Relaxed surfaces of Mg2RhSnSbO8 (C2)

Miller indices refer to the conventional cell with roughly a = 9.8 Å, b = 6.1 Å, c = 5.3 Å, beta = 99.0°. A slab's termination, or an adsorbate's site, needn't be the most stable one. Unless it was free, the lattice is the bulk crystal's, which may come from another functional.

A (100) slab (6 Mg, 24 O, 3 Rh, 3 Sb and 3 Sn atoms), relaxed in r2SCAN:
39
Lattice="5.2827 0 0 0 6.0898 0 0 0 27.8206" pbc="T T F"
Mg 1.942 6.086 7.787
O 0.975 1.62 8.046
O 3.841 0.056 8.061
O 3.72 2.998 8.142
O 1.031 4.451 8.064
Rh 1.97 3.027 9.14
Sb 4.632 1.516 9.162
Sn 4.626 4.579 9.18
O 0.175 0.062 10.215
O 0.254 2.992 10.205
O 2.97 1.603 10.298
O 2.906 4.454 10.317
Mg 1.925 0 11.185
Mg 2.667 3.043 11.895
O 1.701 1.381 12.733
O 1.637 4.684 12.739
O 4.425 3.103 12.879
O 4.373 6.041 12.896
Sn 0 1.552 13.91
Sb 0 4.542 13.91
Rh 2.641 6.071 13.91
O 0.858 3.103 14.942
O 0.909 6.041 14.925
O 3.581 1.381 15.087
O 3.646 4.684 15.081
Mg 2.616 3.043 15.925
Mg 3.358 0 16.636
O 2.313 1.603 17.523
O 2.376 4.454 17.504
O 5.108 0.062 17.606
O 5.029 2.992 17.616
Sn 0.657 4.579 18.641
Sb 0.651 1.516 18.658
Rh 3.313 3.027 18.681
O 1.562 2.998 19.678
O 1.442 0.056 19.76
O 4.307 1.62 19.775
O 4.252 4.451 19.757
Mg 3.341 6.086 20.033
